Relaxed structures: amorphous Al40Ta37Zr18Si5 oxide

A learned potential made each cell by melting and quenching, and DFT then relaxed it at 0 K.

A cell of the glass, with its volume free (Al14O67Si2Ta12Zr6), relaxed in r2SCAN+rVV10:
101
Lattice="10.6645 0 0 0 10.6645 0 0 0 10.6645" pbc="T T T"
Al 3.558 1.004 0.041
O 2.024 5.137 0.074
O 10.077 10.335 0.126
O 7.244 0.528 0.152
O 8.391 2.941 0.203
O 3.891 7.282 0.237
Ta 7.048 4.379 0.38
O 0.35 1.91 0.755
O 1.088 8.785 0.969
Ta 2.178 7.17 1.058
O 4.819 0.66 1.305
Ta 0.874 0.094 1.389
Zr 1.655 3.35 1.362
O 10.463 4.268 1.407
O 6.264 7.136 1.462
O 8.137 5.395 1.621
O 3.564 4.307 1.722
O 2.521 1.147 1.838
O 6.052 3.69 1.764
Ta 6.698 0.177 1.912
Zr 9.364 2.45 2.019
O 9.537 7.351 2.179
O 7.672 9.254 2.215
O 1.17 6.209 2.291
O 9.972 0.537 2.671
O 7.601 1.57 2.679
Ta 7.658 7.399 2.733
O 2.992 8.104 2.655
Ta 10.024 5.592 2.759
Al 4.001 0.819 2.961
O 1.15 9.853 3.148
O 0.693 2.7 3.222
Ta 4.679 4.101 3.297
O 9.083 3.791 3.52
O 5.482 10.569 3.557
O 4.184 2.393 3.827
O 3.438 5.096 4.231
O 8.64 6.128 4.154
O 6.231 4.614 4.283
O 6.767 7.874 4.341
Ta 2.548 8.946 4.282
O 3.038 0.238 4.395
O 0.689 5.039 4.39
Ta 10.284 10.332 4.447
O 9.301 8.808 4.601
Si 0.577 3.417 4.687
Zr 7.979 4.371 5.142
O 4.218 8.78 5.199
O 1.769 7.476 5.34
O 1.816 2.698 5.443
Al 2.274 5.751 5.378
Al 5.511 10.167 5.399
Al 7.817 8.588 5.546
O 1.047 9.708 5.593
O 9.569 0.773 5.724
Al 3.312 1.555 5.673
O 7.306 10.269 5.714
O 10.038 3.334 5.818
O 4.967 1.031 6.111
O 7.385 2.588 6.229
O 3.759 6.364 6.469
Al 8.055 0.954 6.699
O 3.829 3.112 6.776
O 1.653 4.905 6.824
Al 4.245 8.078 6.943
Al 1.122 8.465 6.91
O 8.07 7.753 7.042
O 8.549 5.071 7.051
O 5.493 9.28 7.14
Al 2.129 3.038 7.237
O 2.344 1.162 7.263
O 5.812 4.676 7.253
Zr 5.669 2.625 7.411
O 0.119 7.134 7.646
O 2.777 8.844 7.617
Si 4.551 5.559 7.663
Zr 9.747 3.469 7.828
O 6.817 0.774 8.143
O 0.607 9.718 8.215
O 8.967 1.733 8.315
Ta 8.791 6.601 8.299
O 5.027 6.989 8.361
Al 2.464 10.513 8.428
O 0.953 3.315 8.528
Al 5.689 10.161 8.626
O 3.454 4.921 8.717
Zr 1.285 5.547 8.737
O 4.217 0.348 9.118
O 9.967 5.149 9.115
O 6.479 3.048 9.358
Al 7.662 1.701 9.601
O 7.384 6.116 9.624
O 9.15 7.995 9.65
Ta 0.078 8.888 9.822
O 6.068 8.95 9.849
O 1.37 7.337 9.865
O 2.066 0.022 10.248
Ta 5.706 7.198 10.277
O 3.157 2.719 10.464
Al 3.714 4.412 10.481
O 5.311 5.148 10.461

A cell of the glass, with its volume free (Al13O66SiTa13Zr6), relaxed in r2SCAN+rVV10:
99
Lattice="10.7017 0 0 0 10.7017 0 0 0 10.7017" pbc="T T T"
O 6.012 5.008 -0.001
Ta 4.508 1.583 0.053
Al 8.988 6.552 0.168
O 10.189 7.845 0.213
O 3.73 3.594 0.429
O 9.509 4.854 0.352
O 1.478 4.882 0.517
O 7.372 7.413 0.56
O 2.012 9.599 0.572
O 4.922 8.245 0.693
Zr 1.208 0.874 0.995
Ta 5.736 6.521 1.123
O 9.59 0.906 1.31
O 5.809 2.012 1.277
Ta 2.965 8.144 1.343
O 3.725 6.231 1.441
O 7.755 3.782 1.466
Al 2.862 4.679 1.592
O 3.488 0.914 1.668
O 7.322 9.981 1.733
O 1.407 2.519 1.999
Al 10.42 7.745 1.983
Al 9.191 4.682 2.169
O 9.342 6.443 2.154
Al 6.714 2.855 2.505
O 1.427 7.711 2.451
Ta 8.632 0.134 2.769
O 6.063 6.002 2.783
O 3.717 9.17 2.771
O 9.932 9.188 2.822
O 1.485 0.025 3.025
O 7.782 1.724 3.305
O 10.334 3.898 3.35
O 2.619 4.438 3.316
Ta 3.428 0.266 3.435
Al 1.301 3.167 3.611
O 5.596 3.653 3.663
O 8.18 4.675 3.804
O 7.499 7.415 4.129
O 2.93 2.141 4.262
O 9.894 0.294 4.413
O 5.097 0.45 4.383
Zr 0.718 9.397 4.361
O 7.495 10.087 4.539
Ta 4.026 3.728 4.74
Zr 6.619 5.669 4.745
Ta 9.345 3.862 5.131
O 4.536 5.741 5.099
O 2.751 10.018 5.115
O 0.536 2.984 5.353
O 1.678 7.451 5.381
O 9.881 8.106 5.353
Si 6.214 10.66 5.433
Ta 7.932 8.392 5.604
O 8.785 2.249 5.976
O 2.617 4.517 5.994
O 7.487 4.274 6.091
Al 3.04 6.324 6.051
O 6.004 9.115 6.087
O 4.907 3.078 6.243
O 10.022 5.327 6.152
O 0.618 10.374 6.256
Ta 9.606 0.54 6.366
O 6.573 1.029 6.568
Ta 0.196 6.948 6.633
O 7.297 6.879 6.616
Al 1.592 3.288 6.767
O 8.577 9.817 6.903
Ta 2.59 10.639 6.941
O 2.372 1.76 7.145
Zr 6.563 2.916 7.363
O 3.986 7.247 7.395
O 1.718 6.3 7.539
O 4.304 10.217 7.532
Al 5.084 8.65 7.558
O 9.952 1.288 8.076
O 10.296 7.821 8.136
O 1.936 9.365 8.128
O 5.935 4.874 8.181
O 0.988 3.813 8.303
Al 6.883 6.381 8.299
Al 2.95 6.554 8.741
O 6.197 8.017 8.796
O 3.307 4.901 9.086
O 5.208 2.567 9.156
O 8.047 2.797 9.361
O 8.154 5.863 9.367
Al 4.858 4.27 9.542
Zr 0.775 8.826 9.629
O 8.03 10.631 9.814
Ta 9.325 1.31 9.863
Ta 1.722 3.511 9.987
O 0.087 10.627 10.047
O 2.53 1.658 10.124
O 2.435 7.496 10.105
O 5.133 10.614 10.214
O 0.133 2.475 10.44
Al 7.96 4.252 10.394
Zr 6.668 9.38 10.618

A cell of the glass, with its volume free (Al14O67Si2Ta12Zr6), relaxed in r2SCAN+rVV10:
101
Lattice="10.7497 0 0 0 10.7497 0 0 0 10.7497" pbc="T T T"
Zr 2.401 0.696 0.024
O 7.818 8.173 0.175
Si 8.247 9.762 0.208
O 6.825 10.577 0.266
O 1.08 9.992 0.583
O 6.974 2.709 0.746
O 7.074 5.76 0.66
Al 8.676 6.636 0.81
O 9.678 5.064 0.922
O 5.422 8.36 0.982
O 2.637 4.405 1.115
Zr 0.879 5.558 1.327
Ta 5.929 1.346 1.399
O 0.601 7.781 1.442
O 9.089 10.074 1.541
O 4.631 10.546 1.577
O 2.041 1.552 1.745
Al 10.659 9.458 1.782
O 4.606 2.449 2.06
O 8.992 7.307 2.449
O 2.94 8.704 2.445
Zr 2.835 3.035 2.75
Ta 4.764 8.852 2.759
O 0.799 3.954 2.868
O 6.853 1.049 3.063
O 8.632 3.256 3.148
O 1.748 6.327 3.116
Al 1.524 8.086 3.277
O 3.808 4.746 3.375
O 0.361 9.397 3.485
O 6.716 8.723 3.591
O 4.538 7.308 3.936
Al 7.353 2.467 4.035
Ta 10.263 3.163 3.976
O 7.312 5.896 4.015
O 0.147 1.451 4.179
Ta 8.391 7.46 4.171
O 4.669 10.245 4.178
O 6.093 3.588 4.351
Ta 3.213 6.051 4.449
Zr 6.998 10.422 4.71
O 3.233 2.526 4.922
O 8.841 9.414 4.879
O 2.059 7.846 5.031
O 9.828 6.664 5.08
O 2.098 0.005 5.238
O 8.299 1.57 5.274
Zr 10.659 10.518 5.252
Ta 3.781 0.719 5.401
Ta 6.374 5.048 5.454
O 10.146 3.975 5.636
O 5.788 1.075 5.716
O 1.849 5.098 5.651
O 4.466 5.261 5.904
Al 0.023 5.583 6.202
O 6.937 6.982 6.166
O 7.447 4.087 6.602
Si 1.742 8.152 6.607
O 6.704 9.696 6.615
Ta 3.037 3.831 6.758
O 0.642 9.37 6.798
O 4.098 0.123 7.216
O 10.008 0.633 7.185
O 0.833 6.929 7.168
Zr 8.459 2.382 7.272
O 1.597 2.86 7.339
O 3.109 8.282 7.411
Al 5.89 0.288 7.465
O 4.417 2.748 7.503
Ta 7.064 8.081 7.655
O 9.86 5.558 7.823
O 8.883 8.202 7.794
O 7.047 1.403 8.156
O 3.047 4.984 8.276
Al 10.276 7.297 8.43
Al 3.533 9.624 8.414
O 9.976 3.034 8.486
Ta 0.09 10.456 8.698
O 2.046 10.658 8.663
O 5.472 9.573 8.809
Al 0.994 2.784 9.026
O 6.434 6.989 8.979
Al 4.381 2.452 9.235
O 0.554 8.552 9.256
O 7.859 4.11 9.388
Ta 9.633 4.694 9.544
O 2.689 2.599 9.75
O 9.155 10.188 9.667
O 0.469 1.264 9.818
O 5.011 3.882 10.046
O 0.749 4.28 10.037
O 9.62 6.656 9.964
O 4.644 0.988 10.202
Ta 3.297 5.107 10.181
O 3.323 9.29 10.241
O 1.996 6.569 10.537
Al 6.666 4.197 10.648
O 4.56 6.301 10.604
Al 5.099 9.856 10.627
Al 6.149 7.106 10.718
Al 1.694 8.366 10.701

A cell of the glass, with its volume free (Al13O68Si2Ta13Zr6), relaxed in r2SCAN+rVV10:
102
Lattice="10.8244 0 0 0 10.8244 0 0 0 10.8244" pbc="T T T"
O 7.566 0.365 0.007
O 1.783 2.254 0.232
Zr 1.44 8.316 0.226
O 10.24 0.347 0.433
O 4.145 4.717 0.356
O 3.426 7.959 0.627
Zr 2.077 4.747 0.691
Ta 10.573 2.383 0.798
O 9.362 6.459 0.784
Ta 5.485 3.508 0.95
O 4.918 10.587 1.005
O 0.118 4.184 1.1
O 8.611 9.153 1.307
Al 8.591 0.151 1.438
O 4.196 2.17 1.507
O 8.857 2.244 1.642
O 7.082 4.491 1.843
O 5.338 7.129 1.883
Al 2.487 1.923 1.956
O 0.43 8.279 2.017
O 2.439 6.097 2.226
Ta 9.224 7.748 2.182
O 6.354 2.217 2.321
O 0.735 1.632 2.446
O 2.403 3.621 2.534
Al 3.614 7.435 2.454
Ta 5.218 0.624 2.571
O 7.023 10.673 2.75
O 4.92 4.408 2.932
O 7.74 6.971 2.97
O 3.209 0.741 3.107
O 9.389 0.262 3.173
Ta 7.926 3.134 3.22
Ta 6.088 5.933 3.323
O 2.754 8.744 3.346
Al 0.964 8.731 3.678
Ta 3.097 4.804 3.86
O 4.19 6.489 3.936
O 9.878 8.421 4.036
O 9.737 3.138 4.057
Al 7.939 0.227 4.232
Ta 0.035 1.19 4.229
O 7.413 4.629 4.332
Al 3.087 10.262 4.3
O 1.135 10.407 4.331
O 4.943 10.351 4.332
O 7.431 1.906 4.518
O 1.433 5.121 4.717
O 1.004 2.388 5.243
O 3.749 3.638 5.244
O 6.348 6.546 5.208
O 0.987 7.725 5.248
O 9.5 6.154 5.293
Si 10.151 7.624 5.453
O 9.524 0.683 5.671
Zr 10.77 4.155 5.689
O 7.238 10.395 5.737
Al 7.857 5.582 5.811
O 3.214 10.196 6.089
O 5.038 1.501 6.161
O 3.56 6.23 6.372
Ta 5.26 10.468 6.439
Si 4.284 2.877 6.58
Al 1.978 6.951 6.553
O 8.708 4.261 6.759
O 9.68 8.372 6.768
O 5.369 8.532 6.798
Ta 5.233 6.714 7.02
Ta 8.326 0.523 7.196
O 0.809 5.823 7.169
O 5.411 3.767 7.312
O 6.922 5.763 7.408
O 0.128 3.253 7.511
O 3.07 2.452 7.571
O 8.107 2.24 7.848
Al 7.069 3.927 7.783
O 2.112 8.137 7.84
O 6.631 0.013 7.967
Zr 2.481 10.028 8.049
O 0.906 0.517 8.357
O 4.328 10.61 8.35
Al 9.445 3.57 8.488
Al 9.452 8.601 8.463
O 9.294 10.396 8.506
Zr 1.526 2.48 8.789
Al 0.847 5.628 8.896
O 4.684 6.751 8.861
O 8.295 7.486 9.051
O 10.001 5.219 9.169
O 7.867 4.163 9.357
O 1.906 4.338 9.422
O 10.268 2.531 9.739
O 10.674 8.719 9.699
Al 0.032 10.538 9.739
Zr 5.893 0.268 10.019
Ta 8.381 5.958 10.06
O 5.908 8.888 10.147
O 1.893 10.04 10.177
O 5.774 2.393 10.292
O 1.341 6.47 10.373
Ta 5.148 7.353 10.626
O 6.597 6.096 10.669

A cell of the glass, with its volume free (Al14O67Si2Ta12Zr6), relaxed in r2SCAN+rVV10:
101
Lattice="10.8969 0 0 0 10.8969 0 0 0 10.8969" pbc="T T T"
Ta 5.741 4.385 0.019
O 10.392 0.345 0.25
O 5.211 2.403 0.41
O 7.774 1.251 0.577
Si 9.798 7.802 0.552
O 6.384 6.084 0.67
O 1.467 3.601 0.923
O 2.523 8.77 0.851
O 9.752 3.078 1.243
O 1.667 6.162 1.315
O 1.223 1.314 1.593
O 8.706 7.223 1.631
O 10.624 8.713 1.658
O 8.735 10.321 1.906
O 5.817 0.468 2.065
O 5.615 4.179 2.054
Ta 0.136 10.74 2.115
Al 7.669 0.742 2.439
Ta 6.837 6.426 2.418
Si 2.676 8.876 2.425
Ta 5.077 2.428 2.506
Al 1.795 3.111 2.623
O 3.305 2.237 2.712
Al 8.776 8.721 2.681
O 10.557 5.387 2.756
O 7 8.432 2.859
O 4.243 9.11 2.904
Ta 9.511 3.896 2.996
O 1.683 10.018 2.986
O 7.947 5.08 3.084
Al 1.3 6.055 3.061
O 8.027 2.264 3.234
O 2.443 7.522 3.312
O 5.298 6.493 3.43
Al 5.865 9.755 3.416
O 2.43 4.663 3.492
O 10.295 0.567 3.641
O 0.367 2.922 3.662
O 7.124 0.001 4.095
Al 4.275 7.668 4.188
O 9.609 8.804 4.19
O 5.53 2.466 4.295
O 9.336 3.68 4.95
O 0.839 5.872 4.988
O 5.412 8.916 5.01
Zr 7.21 1.858 5.215
Al 2.508 5.289 5.181
Zr 10.653 1.734 5.317
O 3.388 6.842 5.507
O 9.222 6.888 5.956
Ta 9.822 8.697 6.015
O 1.58 1.488 6.224
Zr 10.181 5.204 6.165
O 10.65 10.539 6.196
Al 6.285 9.727 6.288
O 5.993 0.56 6.395
O 8.874 1.693 6.503
O 2.6 4.235 6.535
O 2.942 9.842 6.464
Al 2.767 8.102 6.588
O 8.07 9.407 6.568
O 0.925 8.193 6.727
O 6.322 3.085 6.818
O 6.179 6.172 6.879
O 0.012 3.226 7.032
Zr 1.395 10.552 7.376
Al 5.397 1.766 7.545
Al 6.778 4.645 7.52
Ta 2.031 2.853 7.648
O 8.534 4.391 7.559
Al 9.339 2.839 7.828
O 0.242 5.855 7.838
O 3.734 2.119 7.862
O 3.814 7.784 7.947
O 6.078 9.083 7.937
O 9.735 8.411 8.109
Ta 5.636 7.102 8.463
Ta 0.438 7.431 8.741
Ta 7.979 9.16 8.696
O 1.329 1.21 8.858
O 5.741 5.038 9.012
O 1.466 9.175 8.996
O 8.658 10.861 9.038
O 6.123 1.34 9.063
O 7.398 7.359 9.168
O 1.539 3.747 9.337
O 9.714 2.522 9.528
O 2.083 6.738 9.574
Zr 3.318 8.665 9.949
O 4.832 7.477 10.199
O 4.145 10.545 10.239
O 10.51 6.804 10.413
O 7.448 3.823 10.483
O 9.112 8.907 10.499
O 6.898 9.947 10.519
Zr 0.614 2.058 10.613
Ta 5.717 0.529 10.654
Ta 2.057 5.161 10.746
O 3.827 4.799 10.838
Al 8.614 2.683 10.887
Al 8.703 10.635 10.869

A cell of the glass, with its volume free (Al13O66SiTa13Zr6), relaxed in r2SCAN+rVV10:
99
Lattice="10.919 0 0 0 10.919 0 0 0 10.919" pbc="T T T"
O 4.108 3.271 0.132
O 0.487 6.137 0.309
Al 7.369 6.061 0.273
Al 0.429 10.102 0.445
Al 4.631 8.017 0.717
Ta 3.678 5.012 0.799
O 5.381 6.239 0.868
O 3.506 9.511 0.909
Ta 6.124 10.837 0.928
O 3.058 6.984 0.962
O 10.759 0.711 1.127
Al 10.224 4.809 1.171
O 0.044 3.15 1.324
O 6.02 9.027 1.34
O 7.462 1.246 1.506
O 0.85 8.956 1.646
O 2.124 4.667 1.833
O 7.532 6.32 2.036
Zr 1.174 7.12 1.998
O 8.767 4.054 2.089
O 2.311 0.973 2.157
O 5.021 0.472 2.344
Al 3.468 10.6 2.344
Al 5.889 5.855 2.622
O 10.434 5.943 2.626
Ta 0.647 1.565 2.718
O 4.353 4.834 2.695
Zr 7.928 2.521 2.889
O 5.404 7.279 3.498
O 6.691 4.582 3.603
Zr 8.672 5.64 3.585
O 2.082 6.368 3.719
O 9.684 1.808 3.759
O 1.447 3.015 3.764
Ta 2.633 4.486 3.773
O 3.46 9.528 3.766
O 0.642 0.055 3.897
O 0.732 8.35 4.403
O 6.557 2.186 4.454
Ta 4.477 8.274 4.688
O 8.925 4.006 4.828
Al 5.884 3.759 4.917
O 4.115 3.979 5.023
O 8.008 6.848 5.034
Ta 0.745 10.013 5.543
O 1.883 4.901 5.587
Ta 1.431 7.007 5.637
O 3.517 6.975 5.617
O 7.657 10.614 5.611
Ta 9.592 2.48 5.673
Al 6.669 1.109 5.855
O 2.222 0.089 6.13
O 10.219 0.456 6.137
O 5.49 8.87 6.109
O 10.658 6.226 6.172
O 9.715 8.986 6.3
O 5.099 1.056 6.476
O 6.11 4.452 6.501
Si 8.929 10.391 6.545
O 8.036 2.088 6.636
O 10.856 3.25 6.701
O 1.489 8.585 6.7
Zr 8.847 7.047 6.75
Zr 3.846 4.978 6.91
Al 3.675 0.37 7.097
Al 0.936 4.598 7.235
O 2.06 6.173 7.54
O 2.43 3.648 7.71
O 4.913 6.558 7.793
O 8.342 5.22 7.894
Ta 5.393 8.286 8.036
O 7.321 8.257 7.956
O 4.032 9.761 7.995
O 8.643 10.6 8.133
O 4.752 3.786 8.412
Ta 6.701 4.024 8.39
O 3.278 1.109 8.683
O 0.182 5.081 8.779
O 9.672 7.381 8.757
O 7.079 2.334 9.031
Al 9.522 5.629 9.19
Al 8.237 1.027 9.328
Ta 3.128 2.893 9.373
Zr 1.572 6.603 9.542
O 2.255 8.45 9.587
Ta 8.547 8.912 9.588
O 9.66 1.845 9.731
O 6.62 5.042 9.915
O 2.942 5.169 9.908
O 4.901 8.397 9.885
Ta 3.278 10.09 9.898
O 1.484 2.653 10.098
O 7.563 10.536 10.291
O 10.103 9.403 10.407
O 1.662 10.86 10.366
O 4.9 0.243 10.461
O 7.675 7.692 10.604
Al -0.001 2.073 10.819
O 9.013 5.3 10.816
